Relaxed structures: amorphous SiO2/HfO2 with an oxide layer of 75% Zr and 25% Bi

Each slab has the added oxide between SiO2 below and HfO2 above. Learned potentials melted, quenched and relaxed it. DFT then relaxed only its middle, for up to 12 steps.

A slab (Bi2Hf24O111Si24Zr6), relaxed in r2SCAN:
167
Lattice="10.5 0 0 0 10.5 0 0 0 29" pbc="T T F"
O 4.412 6.795 5.084
O 7.144 5.593 5.186
O 6.762 8.245 5.224
O 9.366 8.758 5.233
O 7.743 0.365 5.418
O 1.712 7.989 5.415
O 1.966 5.513 5.62
Si 6.051 6.814 5.599
O 9.973 4.476 5.667
Si 2.872 6.86 5.805
Si 7.913 9.271 5.813
O 7.751 3.126 5.963
Si 8.308 4.665 5.989
O 5.55 1.588 6.094
Si 0.274 8.526 6.052
Si 7.18 1.645 6.293
Si 0.908 4.649 6.526
O 0.64 10.018 6.543
O 3.124 0.401 6.645
O 1.903 3.441 7.049
Si 4.538 0.977 7.212
O 5.881 6.712 7.211
O 10.245 7.582 7.252
O 8.402 5.485 7.386
O 3.268 7.054 7.383
Si 1.796 0.036 7.515
O 7.734 9.245 7.462
O 4.245 4.676 7.587
O 7.498 1.3 7.871
O 0.429 5.288 7.959
Si 4.544 6.226 7.969
Si 9.655 6.299 8.037
Si 3.195 3.532 8.061
O 5.365 10.351 8.062
O 4.045 2.17 8.17
O 1.057 1.199 8.409
Si 6.973 10.341 8.42
O 2.264 9.379 8.56
O 9.29 6.693 9.536
O 2.69 3.873 9.551
O 4.771 6.372 9.554
Si 0.642 1.163 9.994
O 7.289 10.18 9.973
Si 2.546 9.552 10.129
O 9.821 0.274 10.343
O 0.496 2.691 10.5
O 4.077 9.402 10.611
O 1.969 0.478 10.654
Si 1.703 3.771 10.812
O 7.11 6.142 10.832
O 1.711 8.404 10.909
Si 5.489 6.14 10.982
Si 8.556 6.881 10.956
O 1.064 5.248 11.071
Si 8.515 10.077 11.063
O 8.638 8.462 11.306
O 4.863 4.81 11.692
O 5.182 7.381 11.936
O 9.341 6.05 12.129
Si 4.567 8.85 12.061
O 2.428 3.361 12.172
O 8.154 0.337 12.441
Si 0.427 5.813 12.434
Si 1.71 8.505 12.52
O 5.59 9.832 12.737
Bi 7.616 3.096 12.83
O 1.042 7.169 13.03
O 0.866 9.759 13.041
O 3.255 8.655 13.056
Si 4.864 4.369 13.285
O 4.453 2.81 13.688
O 6.414 4.6 13.695
O 0.695 4.862 13.716
O 1.041 1.696 13.999
Zr 2.121 3.344 14.145
O 9.119 3.525 14.084
Hf 6.946 10.27 14.081
O 3.795 5.131 14.266
Si 1.114 0.146 14.378
O 7.926 8.63 14.436
O 7.014 1.856 14.489
O 2.457 10.248 15.145
O 5.272 0.016 15.322
O 10.379 10.286 15.366
Zr 9.821 5.002 15.45
O 5.239 7.507 15.468
Zr 4.915 2.051 15.605
O 9.883 6.933 15.678
Hf 3.918 9 15.73
Bi 9.115 1.997 15.883
O 0.748 3.657 15.895
Hf 9.198 8.77 15.866
O 3.019 2.658 15.973
O 7.891 0.058 16.227
Zr 4.51 5.829 16.151
O 5.522 3.806 16.292
O 2.826 7.309 16.256
O 8.382 4.065 16.488
Zr 1.804 3.54 17.623
O 3.05 5.1 17.564
O 6.027 5.775 17.593
O 3.633 9.676 17.581
O 5.736 1.599 17.69
O 0.565 1.605 17.848
O 0.463 5.387 17.832
O 8.634 8.51 17.798
Hf 6.803 3.805 17.929
Hf 1.921 6.948 18.012
O 0.924 8.876 17.996
O 6.101 8.862 18.046
Hf 7.185 0.077 18.146
O 8.273 2.138 18.257
Hf 2.07 0.178 18.416
O 2.978 2.163 18.613
Zr 7.184 7.086 18.6
O 8.092 5.048 18.905
O 3.345 7.431 19.198
Hf 9.864 1.715 19.479
Hf 9.952 8.785 19.48
Hf 4.609 8.86 19.507
O 8.718 10.456 19.486
Hf 4.71 1.752 19.563
Hf 9.897 5.446 19.581
O 5.905 3.371 19.766
O 0.37 3.554 19.811
O 3.39 0.027 19.916
O 5.993 0.176 19.938
O 0.744 7.05 19.902
O 8.763 7.195 19.916
O 0.688 0.106 19.98
O 5.966 7.329 20.072
O 10.018 1.852 21.632
O 10.017 5.351 21.631
O 10.016 8.851 21.632
O 4.764 1.853 21.656
O 4.763 5.352 21.654
O 4.763 8.852 21.655
O 2.046 1.845 21.841
O 7.291 1.854 21.839
O 2.045 5.347 21.838
O 7.29 5.352 21.84
O 2.046 8.848 21.841
O 7.288 8.853 21.842
Hf 0.931 0.097 22.119
Hf 6.176 0.103 22.137
Hf 0.931 3.596 22.117
Hf 6.176 3.602 22.137
Hf 0.931 7.098 22.117
Hf 6.176 7.101 22.137
Hf 3.511 1.846 23.239
Hf 8.768 1.851 23.219
Hf 3.51 5.346 23.236
Hf 8.768 5.35 23.219
Hf 3.511 8.846 23.238
Hf 8.767 8.851 23.219
O 4.806 0.1 23.611
O 10.059 0.101 23.587
O 4.807 3.6 23.613
O 10.062 3.598 23.587
O 4.807 7.098 23.612
O 10.06 7.102 23.586
O 2.363 0.096 23.66
O 7.62 0.104 23.654
O 2.363 3.596 23.654
O 7.622 3.603 23.655
O 2.363 7.096 23.655
O 7.621 7.101 23.654

A slab (Bi2Hf24O111Si24Zr6), relaxed in r2SCAN:
167
Lattice="10.5 0 0 0 10.5 0 0 0 29" pbc="T T F"
O 4.008 6.889 5.11
O 0.987 2.714 5.248
O 1.86 5.415 5.236
O 1.375 8.033 5.294
O 0.278 0.039 5.44
O 5.607 4.732 5.48
O 6.736 7.254 5.495
O 9.162 8.438 5.648
Si 2.464 6.873 5.707
O 5.872 1.86 5.831
Si 5.41 6.345 5.804
Si 0.933 4.253 5.87
Si 0.179 8.973 5.947
O 9.908 4.815 5.975
Si 1.073 1.298 6.1
O 6.916 9.828 6.093
O 2.594 0.757 6.321
Si 6.163 3.413 6.297
O 7.766 3.491 6.316
Si 7.649 8.38 6.286
Si 6.219 0.589 6.828
Si 8.824 4.387 7.116
O 2.664 7.051 7.327
O 1.383 4.031 7.399
O 5.21 6.527 7.403
O 4.829 0.07 7.524
O 0.377 8.959 7.545
O 0.527 1.597 7.629
Si 3.307 0.58 7.776
O 5.564 3.476 7.798
O 8.032 5.595 7.795
O 7.292 1.156 7.94
O 7.77 8.082 7.896
Si 3.836 6.4 8.254
O 3.392 2.081 8.398
Si 0.557 3.048 8.378
O 9.531 3.603 8.356
O 3.46 4.846 8.376
Si 4.21 3.451 8.662
O 2.446 10.055 8.738
Si 1.045 9.344 8.986
Si 8.142 5.726 9.428
Si 7.669 8.418 9.412
Si 7.042 0.728 9.512
O 9.646 6.279 9.599
O 6.609 9.607 9.608
O 4.147 7.13 9.658
O 0.406 0.005 9.944
O 1.061 3.126 9.881
O 7.123 6.947 9.939
O 1.167 7.989 9.866
O 9.037 8.931 10.025
O 8.471 0.997 10.188
O 4.327 3.549 10.317
O 5.864 1.333 10.407
O 7.867 4.491 10.427
Si 0.269 6.879 10.6
Si 9.506 10.362 10.691
O 1.243 5.63 10.969
Si 0.99 4.039 11.218
Zr 5.249 7.87 11.203
O 4.607 9.701 11.528
Si 5.269 0.643 11.807
Si 3.843 3.269 11.85
O 10.032 3.888 11.914
O 10.018 7.426 11.929
Si 8.439 4.29 11.971
O 2.231 3.505 12.092
O 7.285 8.24 12.103
O 4.139 1.712 12.262
O 9.492 10.344 12.276
O 8.278 5.75 12.686
O 4.626 6.915 12.68
Si 8.537 7.341 12.696
O 7.601 3.247 12.822
O 6.445 0.488 12.915
O 4.578 4.134 12.995
Zr 8.08 9.994 13.607
O 8.766 8.116 14.089
Zr 6.194 3.557 14.291
Bi 0.986 6.435 14.423
Zr 4.253 6.04 14.468
O 2.705 7.665 14.493
O 6.148 5.396 14.662
O 8.852 0.635 14.963
O 2.501 4.944 14.992
Bi 2.492 2.799 15.554
O 4.654 3.198 15.722
O 7.246 3.153 16.014
O 4.855 10.127 16.035
Hf 3.402 8.86 16.097
O 4.619 7.083 16.153
Hf 8.841 1.987 16.326
O 0.018 3.13 16.265
O 0.525 6.948 16.27
O 1.716 9.829 16.671
O 7.443 1 17.555
O 2.292 2.599 17.622
Hf 5.731 3.436 17.596
O 6.771 5.242 17.801
O 6.664 8.463 17.928
O 4.316 4.896 17.975
O 9.442 4.949 18.033
O 9.408 8.539 17.954
O 4.07 8.659 18.015
Zr 5.711 10.316 17.987
O 9.928 1.4 18.058
O 4.769 1.657 18.102
Hf 0.009 6.722 18.137
Zr 5.475 6.769 18.16
Hf 0.393 9.953 18.196
Hf 0.424 3.45 18.369
O 1.445 5.301 18.506
O 1.292 8.121 18.905
O 7.108 3.119 19.179
O 1.877 0.07 19.41
Hf 8.295 1.381 19.498
Hf 3.191 1.683 19.452
Hf 8.037 4.987 19.475
Hf 8.049 8.496 19.519
Hf 3.087 4.847 19.571
Hf 2.986 8.787 19.656
O 7.017 10.293 19.732
O 6.885 6.75 19.783
O 1.801 3.179 19.9
O 4.014 6.795 19.874
O 9.541 3.23 19.965
O 4.366 3.308 20.05
O 9.449 6.759 19.964
O 9.585 10.2 19.981
O 4.345 10.344 19.965
O 8.385 1.524 21.645
O 8.388 5.026 21.642
O 8.384 8.534 21.642
O 3.134 1.52 21.657
O 3.134 5.02 21.657
O 3.13 8.527 21.657
O 0.416 1.525 21.848
O 0.417 5.022 21.844
O 5.662 5.025 21.843
O 0.413 8.526 21.85
O 5.66 8.525 21.844
O 5.662 1.522 21.851
Hf 4.549 3.273 22.137
Hf 9.802 3.272 22.127
Hf 4.548 6.774 22.137
Hf 9.803 6.774 22.126
Hf 4.546 10.273 22.14
Hf 9.8 10.276 22.13
Hf 1.886 1.521 23.242
Hf 7.14 1.522 23.233
Hf 1.885 5.019 23.241
Hf 7.138 5.025 23.227
Hf 1.884 8.523 23.243
Hf 7.137 8.525 23.229
O 3.182 3.269 23.613
O 8.433 3.275 23.598
O 3.183 6.772 23.613
O 8.435 6.777 23.595
O 3.182 10.272 23.618
O 8.433 10.276 23.605
O 0.738 3.274 23.664
O 5.993 3.277 23.658
O 0.741 6.771 23.658
O 5.994 6.775 23.657
O 0.738 10.274 23.664
O 5.992 10.271 23.662

A slab (Bi2Hf24O111Si24Zr6), relaxed in r2SCAN:
167
Lattice="10.5 0 0 0 10.5 0 0 0 29" pbc="T T F"
O 7.545 0.778 5.049
O 10.329 0.141 5.165
O 1.851 8.677 5.277
O 4.796 1.503 5.393
O 2.276 0.732 5.543
O 2.401 5.958 5.495
O 6.737 3.185 5.561
Si 8.825 0.057 5.777
Si 6.364 1.635 5.806
O 4.416 7.71 5.778
O 8.548 8.969 5.772
Si 2.773 7.508 5.93
Si 1.202 10.078 5.87
O 6.147 5.694 5.973
O 2.776 3.269 6.053
Si 3.366 1.736 6.16
O 0.393 4.509 6.509
Si 2.027 4.667 6.462
Si 6.69 4.343 6.673
O 9.346 6.672 6.713
Si 5.548 6.995 6.734
Si 8.456 7.984 7.038
O 8.212 4.478 7.216
O 6.854 7.806 7.246
O 8.913 0.657 7.309
Si 9.656 5.201 7.324
O 6.475 1.238 7.388
O 2.497 7.604 7.529
O 0.888 9.844 7.46
O 3.584 1.217 7.675
O 5.593 3.934 7.815
O 2.55 5.073 7.95
O 4.798 6.534 8.094
O 9.142 8.653 8.342
Si 7.773 1.135 8.371
Si 3.217 6.475 8.44
Si 0.05 9.358 8.763
O 8.392 2.507 8.943
O 10.115 5.268 8.872
Si 4.136 0.827 9.088
O 4.936 9.909 9.301
Si 5.449 3.6 9.436
O 5.149 2.031 9.482
O 7.317 0.196 9.623
O 10.1 0.128 9.726
O 0.932 8.446 9.723
O 2.861 6.765 9.978
O 4.2 4.361 10.127
O 2.96 0.819 10.202
O 6.78 3.796 10.409
Si 0.171 4.881 10.355
Si 8.252 3.061 10.462
O 1.548 4.016 10.529
Si 6.043 10.141 10.502
Si 1.579 7.404 10.742
O 9.378 4.11 10.969
O 0.464 6.287 11.113
Si 9.625 0.509 11.236
Si 3.03 4.093 11.271
O 8.502 1.733 11.367
O 6.608 8.926 11.43
O 5.217 0.612 11.555
Si 3.641 1.089 11.664
O 3.43 2.662 11.988
O 9.03 9.702 12.026
O 0.364 0.973 12.141
O 2.109 8.098 12.092
O 3.045 5.256 12.374
Si 7.625 9.212 12.71
O 2.994 0.119 12.762
Si 2.473 9.181 13.254
O 7.012 10.493 13.504
O 7.889 8.002 13.762
O 3.703 8.415 14.02
Zr 0.263 0.676 14.106
Zr 3.153 6.25 14.146
Bi 6.766 4.996 14.194
O 1.219 9.352 14.22
O 9.355 2.133 14.562
O 4.81 5.371 14.59
O 1.675 1.828 14.675
Zr 7.664 1.221 14.883
O 6.333 2.974 14.858
O 1.672 5.382 14.979
O 9.054 10.112 15.352
Bi 1.122 3.481 15.837
Zr 8.121 8.316 15.831
O 7.234 5.991 15.945
O 6.269 8.658 15.997
Zr 4.319 9.021 16.011
O 3.599 0.422 16.261
Zr 4.84 2.487 16.271
O 3.348 7.262 16.299
O 6.343 0.877 16.366
O 3.181 3.543 16.481
O 5.635 3.897 17.604
O 8.66 7.191 17.642
O 1.263 1.825 17.879
Hf 2.901 6.026 17.918
O 1.159 7.111 17.909
O 8.341 9.728 17.923
O 8.406 1.741 17.961
O 1.238 4.627 18.015
O 8.532 4.558 18.049
Hf 6.754 5.662 17.957
O 1.266 9.825 17.993
O 4.679 9.408 18.058
O 4.817 1.599 18.189
O 4.897 6.455 18.195
Hf 2.977 0.535 18.305
Hf 6.694 0.565 18.353
Hf 10.102 0.614 18.362
Hf 10.109 5.881 18.453
Hf 1.411 3.199 19.5
Hf 4.905 3.209 19.511
Hf 8.37 3.166 19.517
O 6.808 7.176 19.479
Hf 4.931 8.097 19.538
Hf 8.378 8.418 19.482
Hf 1.333 8.459 19.487
O 3.025 7.28 19.556
O 3.046 2.033 19.742
O 3.229 4.555 19.729
O 6.666 1.994 19.795
O 10.139 2.038 19.789
O 6.602 4.538 19.914
O 10.064 7.282 19.882
O 6.605 9.696 19.928
O 10.066 9.841 19.942
O 10.138 4.557 20.018
O 2.995 9.807 19.969
O 1.36 3.402 21.62
O 4.862 3.401 21.617
O 8.364 3.403 21.615
O 1.353 8.653 21.612
O 4.862 8.651 21.612
O 8.373 8.653 21.612
O 1.361 0.68 21.807
O 4.862 0.677 21.808
O 8.364 0.68 21.804
O 1.359 5.928 21.808
O 4.86 5.926 21.809
O 8.361 5.929 21.804
Hf 3.108 4.812 22.102
Hf 6.611 4.813 22.099
Hf 10.109 4.811 22.1
Hf 3.109 10.066 22.096
Hf 6.614 10.064 22.094
Hf 10.112 10.061 22.098
Hf 1.36 2.146 23.202
Hf 4.862 2.148 23.199
Hf 8.364 2.147 23.198
Hf 1.358 7.4 23.197
Hf 4.861 7.399 23.196
Hf 8.363 7.399 23.195
O 3.111 1 23.623
O 6.613 0.999 23.622
O 10.111 0.996 23.625
O 3.111 3.442 23.575
O 6.613 3.441 23.57
O 10.107 3.439 23.574
O 10.108 6.247 23.625
O 3.109 6.253 23.624
O 6.611 6.251 23.623
O 3.107 8.692 23.564
O 6.614 8.691 23.564
O 10.112 8.691 23.575

A slab (Bi2Hf24O111Si24Zr6), relaxed in r2SCAN:
167
Lattice="10.5 0 0 0 10.5 0 0 0 29" pbc="T T F"
O 3.939 5.173 5.135
O 6.318 6.711 5.112
O 8.316 8.392 5.291
O 9.181 1.003 5.432
O 1.421 1.264 5.366
O 1.202 4.577 5.43
O 3.978 0.631 5.567
O 8.992 4.563 5.629
O 10.44 6.802 5.638
O 5.67 9.144 5.599
O 0.269 9.429 5.567
O 6.534 1.057 5.791
Si 5.37 5.598 5.804
Si 0.126 0.5 5.949
Si 6.825 8.054 5.873
O 6.305 4.277 5.96
Si 2.709 4.539 6.023
Si 9.786 8.22 5.997
Si 10.389 5.257 6.111
Si 5.329 0.082 6.241
Si 2.78 1.459 6.235
O 3.137 3.019 6.32
Si 7.97 1.132 6.514
Si 7.769 4.099 6.619
O 8.038 2.604 7.149
O 4.993 6.322 7.204
O 2.613 5.385 7.407
O 7.034 8.044 7.502
O 0.086 0.824 7.562
O 9.595 8.329 7.612
O 8.042 10.459 7.625
O 2.591 0.856 7.736
O 10.423 5.112 7.746
O 5.168 0.045 7.864
O 7.86 4.992 7.968
Si 3.793 6.082 8.248
Si 8.206 8.943 8.191
Si 1.27 0.757 8.663
Si 9.235 4.966 8.838
O 3.324 7.402 8.982
O 4.471 5.062 9.373
O 1.216 9.747 9.358
Si 4.994 0.183 9.478
O 9.225 6.399 9.694
O 8.156 9.138 9.787
O 1.36 1.823 9.875
O 6.441 0.758 9.984
O 9.146 3.826 9.967
O 4.867 9.177 10.004
O 3.798 0.991 10.271
Si 3.971 7.923 10.389
O 6.836 4.939 10.85
Si 5.211 5.272 10.828
Si 7.531 10.306 10.752
Si 1.32 9.12 10.877
Si 2.363 1.298 11.082
O 4.935 6.856 11.121
Si 9.347 7.007 11.203
O 0.108 8.066 11.216
O 2.654 8.262 11.242
Si 8.287 4.326 11.278
O 8.721 0.696 11.416
O 1.593 10.495 11.731
O 6.695 9.602 11.915
O 4.486 4.41 11.966
O 9.297 5.447 12.023
O 8.2 7.547 12.172
O 2.628 2.354 12.255
O 8.111 3.105 12.271
Si 8.589 1.64 12.756
Bi 4.534 2.657 13.068
O 4.377 10.328 13.543
O 9.959 1.717 13.614
O 7.381 1.097 13.678
Zr 6.34 9.902 13.754
Zr 8.12 6.469 13.946
O 6.654 4.997 14.029
O 6.397 7.922 14.252
Bi 0.807 4.88 14.423
O 9.786 7.569 14.463
O 1.971 9.3 14.59
O 9.359 5.013 14.819
Si 3.284 10.236 14.75
O 2.906 1.259 15.138
O 4.144 3.52 15.097
Zr 10.197 1.652 15.591
Zr 5.645 4.825 15.638
Hf 0.555 8.377 15.632
O 1.099 3.226 15.867
O 1.54 6.355 15.873
O 4.528 6.486 15.879
O 7.13 9.747 15.896
O 9.948 10.092 15.914
O 8.504 2.449 16.035
O 4.151 9.564 15.999
O 7.274 6.502 16.223
Zr 5.901 8.113 16.199
Hf 2.908 2.568 16.712
Hf 2.966 6.442 17.308
O 1.78 0.854 17.416
O 6.486 4.07 17.352
O 1.824 8.389 17.448
Hf 8.496 9.93 17.418
O 9.694 7.977 17.475
O 3.756 4.52 17.569
O 4.273 1.268 17.705
O 9.699 1.224 17.772
O 9.34 4.64 17.878
Hf 8.358 6.411 17.939
O 4.354 7.998 17.863
Zr 8.201 2.784 18.018
Hf 3.209 9.927 17.956
O 7.114 8.405 18.106
O 7.222 0.813 18.25
O 1.529 3.027 18.711
O 1.54 6.188 18.833
Hf 5.361 4.47 19.115
Hf 0.623 1.168 19.153
Hf 0.366 4.562 19.237
O 6.792 6.106 19.169
Hf 0.498 8.173 19.162
Hf 5.565 1.305 19.264
Hf 5.634 7.814 19.371
O 6.78 2.968 19.523
O 9.64 9.749 19.498
O 1.777 9.872 19.5
O 4.648 9.862 19.601
O 9.64 2.823 19.731
O 4.33 6.264 19.717
O 9.613 6.506 19.699
O 4.285 2.867 19.772
O 0.285 1.092 21.346
O 5.536 1.093 21.348
O 0.286 4.601 21.343
O 5.536 4.598 21.347
O 0.288 8.099 21.345
O 5.537 8.099 21.347
O 3.009 1.102 21.541
O 8.258 1.103 21.541
O 3.009 4.601 21.542
O 8.257 4.602 21.54
O 3.009 8.101 21.54
O 8.26 8.1 21.541
Hf 4.123 2.852 21.834
Hf 9.372 2.853 21.83
Hf 4.124 6.353 21.831
Hf 9.374 6.351 21.828
Hf 4.124 9.851 21.83
Hf 9.374 9.852 21.828
Hf 1.538 1.099 22.93
Hf 6.788 1.099 22.932
Hf 1.537 4.601 22.93
Hf 6.789 4.601 22.932
Hf 1.538 8.1 22.93
Hf 6.79 8.1 22.931
O 0.245 2.853 23.299
O 5.495 2.85 23.305
O 0.245 6.353 23.302
O 5.495 6.354 23.303
O 0.245 9.851 23.302
O 5.496 9.852 23.303
O 2.686 2.85 23.358
O 7.936 2.852 23.357
O 7.937 6.349 23.356
O 2.686 6.35 23.355
O 2.685 9.851 23.354
O 7.937 9.85 23.354

A slab (Bi2Hf24O111Si24Zr6), relaxed in r2SCAN:
167
Lattice="10.5 0 0 0 10.5 0 0 0 29" pbc="T T F"
O 1.486 5.811 5
O 1.448 0.438 5.294
O 2.027 2.975 5.256
O 0.643 8.482 5.357
O 9.312 0.175 5.675
O 3.98 1.221 5.672
Si 1.259 4.335 5.714
O 6.756 0.891 5.837
O 10.128 4.132 5.753
Si 1.515 7.2 5.91
O 5.111 9.277 5.918
Si 0.287 9.986 5.916
Si 2.407 1.551 5.99
O 3.102 7.544 6.123
Si 5.26 0.381 6.242
Si 8.188 0.898 6.649
Si 4.492 8.036 6.801
O 7.865 5.227 6.93
O 8.543 2.497 6.976
Si 9.067 4.085 7.009
O 5.612 6.841 6.997
O 1.867 4.511 7.217
O 0.76 6.857 7.316
O 0.387 9.993 7.539
O 2.063 1.444 7.62
O 5.217 0.581 7.843
Si 6.961 6.324 7.795
O 8.077 10.421 7.995
Si 0.943 5.465 8.137
O 7.754 7.709 8.228
O 10.018 4.666 8.26
O 4.125 8.691 8.258
Si 0.948 0.635 8.541
Si 7.862 9.146 8.958
Si 4.861 9.972 8.951
O 6.541 5.454 9.109
O 10.322 1.712 9.169
O 8.086 3.317 9.649
O 1.429 5.678 9.644
O 6.341 9.419 9.598
O 1.666 10.475 9.806
O 5.493 3.119 10.044
O 9.071 9.036 10.019
Si 6.748 4.154 10.08
Si 9.464 2.634 10.257
O 4.188 10.424 10.312
O 2.968 2.202 10.469
Si 2.783 0.616 10.783
O 10.328 3.883 10.85
Si 0.449 5.376 10.913
O 9.857 6.564 10.982
Si 4.208 3.103 11.081
O 3.855 4.693 11.211
Si 9.416 8.113 11.366
O 8.979 1.722 11.498
O 6.822 4.779 11.59
O 7.914 7.987 11.999
O 1.459 5.33 12.208
O 0.108 8.758 12.229
Bi 6.182 9.08 12.178
O 2.53 0.143 12.294
O 4.546 2.424 12.495
O 6.995 0.387 12.649
O 3.082 7.679 12.605
Zr 3.694 5.866 12.765
Si 8.134 1.515 12.884
O 1.694 2.789 13.22
Si 6.827 4.396 13.171
O 7.401 2.914 13.33
Si 1.406 4.321 13.537
Zr 1.71 8.972 13.517
O 5.339 4.753 13.838
Bi 3.194 1.526 14.001
O 7.743 5.484 13.962
O 9.119 1.077 14.059
O 5.886 7.579 14.06
O 0.006 4.651 14.219
O 2.723 4.992 14.285
O 8.456 7.929 14.599
O 1.259 0.194 14.707
Si 7.259 6.865 14.667
O 0.696 7.88 14.858
O 3.558 9.185 14.875
Si 9.763 7.993 15.582
Zr 10.194 0.922 15.689
O 3.515 2.922 15.936
Zr 4.648 4.495 15.883
Zr 4.838 8.276 15.932
O 0.922 2.726 16.077
Zr 10.157 4.387 16.125
O 6.746 6.564 16.207
O 9.585 9.508 16.222
O 8.911 2.821 16.254
O 3.861 6.401 16.394
O 9.533 6.541 16.415
O 6.271 3.636 16.537
O 6.299 9.489 16.613
O 1.218 4.855 17.532
Hf 2.199 2.793 17.578
O 0.744 0.765 17.733
Hf 7.635 3.07 17.881
O 3.799 8.469 17.892
O 3.355 1.078 18.024
O 3.69 4.409 17.993
O 9.06 4.614 17.992
Hf 7.923 6.405 17.965
O 1.299 8.039 17.989
O 8.4 1.058 18.065
Hf 2.563 6.38 18.064
Hf 7.581 9.678 18.116
O 8.943 8.168 18.205
Hf 2.145 9.876 18.341
O 6.56 7.703 18.744
O 6.684 4.976 18.802
O 5.991 2.548 19.083
O 0.89 2.841 19.282
O 6.01 10.116 19.371
Hf 10.005 1.085 19.461
Hf 4.962 4.382 19.537
Hf 4.681 1.147 19.55
Hf 10.381 4.584 19.571
Hf 10.369 7.997 19.581
Hf 4.931 8.315 19.557
O 1.09 6.242 19.724
O 3.92 6.387 19.753
O 0.85 9.854 19.833
O 8.894 2.875 19.961
O 8.987 6.322 19.969
O 3.503 9.859 20.027
O 8.825 9.904 20.024
O 3.643 2.851 20.095
O 10.041 1.112 21.644
O 10.043 4.61 21.647
O 10.045 8.107 21.648
O 4.794 1.103 21.656
O 4.798 4.605 21.653
O 4.798 8.098 21.659
O 2.267 1.098 21.84
O 7.513 1.113 21.848
O 2.268 4.597 21.841
O 2.272 8.097 21.847
O 7.516 4.615 21.852
O 7.516 8.11 21.851
Hf 3.384 2.849 22.133
Hf 8.629 2.862 22.132
Hf 3.386 6.346 22.137
Hf 8.631 6.361 22.137
Hf 3.384 9.849 22.138
Hf 8.629 9.862 22.131
Hf 0.794 1.1 23.228
Hf 6.045 1.108 23.241
Hf 0.795 4.598 23.231
Hf 6.045 4.608 23.243
Hf 0.796 8.098 23.232
Hf 6.047 8.105 23.245
O 4.751 2.857 23.61
O 10.001 2.858 23.604
O 4.748 6.349 23.618
O 9.999 6.356 23.61
O 4.748 9.855 23.617
O 9.998 9.861 23.602
O 1.943 2.846 23.654
O 7.194 2.859 23.663
O 1.94 6.345 23.655
O 7.193 6.361 23.669
O 1.939 9.848 23.655
O 7.191 9.859 23.66
